Relaxed surfaces of La2InTe (Fm-3m)

Miller indices refer to the conventional cell with roughly a = 7.9 Å. A slab's termination, or an adsorbate's site, needn't be the most stable one. Unless it was free, the lattice is the bulk crystal's, which may come from another functional.

A (111) slab (6 In, 12 La and 6 Te atoms, net moment 1.2 μB), relaxed in r2SCAN with the first 10 atoms held:
24
Lattice="5.6242 0 0 0 9.7415 0 0 0 29.4165" pbc="T T F"
Te 2.812 1.624 12.412
Te 0 6.494 12.412
La 0 0 13.56
La 2.812 4.871 13.56
In 0 3.247 14.708
In 2.812 8.118 14.708
La 2.812 1.624 15.856
La 0 6.494 15.856
Te 0 0 17.004
Te 2.812 4.871 17.004
Te 0 2.329 7.991
La 2.812 1.52 9.121
La 0 5.631 9.197
In 0 9.16 9.786
In 2.812 4.633 10.166
La 2.812 8.035 11.259
La 0 2.863 11.419
La 0 3.631 17.997
La 2.812 8.2 18.157
In 2.812 1.861 19.251
In 0 7.076 19.631
La 0 0.863 20.219
La 2.812 4.975 20.296
Te 0 4.166 21.426

A (111) slab (3 In, 6 La and 3 Te atoms, net moment 0.8 μB), relaxed in r2SCAN with the first 4 atoms held:
12
Lattice="5.6242 0 0 -2.8121 4.8707 0 0 0 28.2685" pbc="T T F"
Te 2.812 1.624 12.412
La 0 0 13.56
In 0 3.247 14.708
La 2.812 1.624 15.856
Te 0 3.247 7.662
La 2.812 1.624 8.416
In 0 0 9.995
La 0 3.247 11.041
Te 0 0 16.87
La 0 3.247 17.999
In 2.812 1.624 19.521
La 0 0 19.995

A (110) slab (4 In, 8 La and 4 Te atoms, net moment 3.2 μB), relaxed in r2SCAN with the first 8 atoms held:
16
Lattice="5.6242 0 0 0 7.9539 0 0 0 24.0763" pbc="T T F"
Te 2.812 0 10.632
La 0 1.988 10.632
In 2.812 3.977 10.632
La 0 5.965 10.632
In 0 0 13.444
La 2.812 1.988 13.444
Te 0 3.977 13.444
La 2.812 5.965 13.444
In 0 0 7.563
Te 0 3.977 7.614
La 2.812 1.959 7.99
La 2.812 5.995 7.99
La 0 2.018 16.086
La 0 5.936 16.086
Te 2.812 0 16.462
In 2.812 3.977 16.513

A (321) slab (10 In, 20 La and 10 Te atoms, net moment 6.2 μB), relaxed in r2SCAN with the first 16 atoms held:
40
Lattice="9.7415 0 0 3.2472 12.1497 0 0 0 25.2059" pbc="T T F"
La 1.624 2.17 11.009
In 9.741 5.207 11.009
La 8.118 8.244 11.009
Te 6.494 11.282 11.009
Te 8.118 1.736 12.072
La 6.494 4.773 12.072
In 4.871 7.811 12.072
La 3.247 10.848 12.072
La 4.871 1.302 13.134
Te 3.247 4.339 13.134
La 11.365 7.377 13.134
In 9.741 10.414 13.134
In 1.624 0.868 14.197
La 9.741 3.905 14.197
Te 8.118 6.943 14.197
La 6.494 9.98 14.197
In 7.804 10.002 7.647
La 9.252 6.988 8.05
La 2.875 0.798 8.067
Te 10.811 4.12 8.223
Te 6.281 6.076 8.561
In 9.531 0.089 8.791
La 4.985 9.223 9.049
La 7.848 2.974 9.103
Te 11.583 8.524 9.59
In 4.82 2.464 9.905
La 9.772 11.34 9.852
La 3.416 5.497 10.045
La 7.949 0.578 15.161
In 6.545 3.611 15.301
La 4.84 6.885 15.354
Te 3.03 9.701 15.616
La 3.517 3.101 16.103
La 9.627 9.001 16.157
In 1.834 5.985 16.415
Te 5.085 -0.001 16.645
Te 0.554 1.955 16.983
La 8.49 5.277 17.139
La 5.36 11.237 17.156
In 6.808 8.222 17.559

A (331) slab (6 In, 12 La and 6 Te atoms, net moment 1.1 μB), relaxed in r2SCAN with the first 10 atoms held:
24
Lattice="5.6242 0 0 2.8121 12.2577 0 0 0 26.1323" pbc="T T F"
La 5.624 2.581 11.013
Te 2.812 0.645 11.469
La 2.812 10.967 11.926
In 5.624 9.032 12.382
La 2.812 7.097 12.838
Te 5.624 5.161 13.294
La 2.812 3.226 13.75
In 5.624 1.29 14.207
La 5.624 11.613 14.663
Te 2.812 9.677 15.119
Te 5.624 2.078 7.605
La 2.812 1.15 8.402
In 2.812 11.39 8.506
La 5.624 9.535 9.267
Te 2.812 7.554 9.367
La 5.624 6.015 10.219
In 2.812 4.169 10.297
La 5.624 8.073 15.605
La 5.624 4.478 16.334
In 2.812 6.397 16.481
Te 2.812 2.999 17.197
La 5.624 0.908 17.319
In 5.624 11.043 17.927
La 2.812 9.398 18.192

A (211) slab (7 In, 14 La and 7 Te atoms, net moment 1.8 μB), relaxed in r2SCAN with the first 12 atoms held:
28
Lattice="5.6242 0 0 0 13.7765 0 0 0 25.3815" pbc="T T F"
Te 2.812 2.296 11.067
La 2.812 5.74 11.067
In 2.812 9.184 11.067
La 2.812 12.628 11.067
La 0 1.148 12.691
In 0 4.592 12.691
La 0 8.036 12.691
Te 0 11.48 12.691
In 2.812 0 14.314
La 2.812 3.444 14.314
Te 2.812 6.888 14.314
La 2.812 10.332 14.314
Te 2.812 11.127 7.607
In 2.812 4.027 7.922
La 2.812 0.661 8.003
La 2.812 7.923 8.171
Te 0 7.185 9.268
In 0 0.198 9.384
La 0 3.8 9.395
La 0 10.76 9.393
La 0 5.385 15.987
In 0 8.986 15.998
La 0 12.201 15.988
Te 0 2 16.114
La 2.812 1.261 17.211
La 2.812 8.524 17.379
In 2.812 5.157 17.459
Te 2.812 11.833 17.774
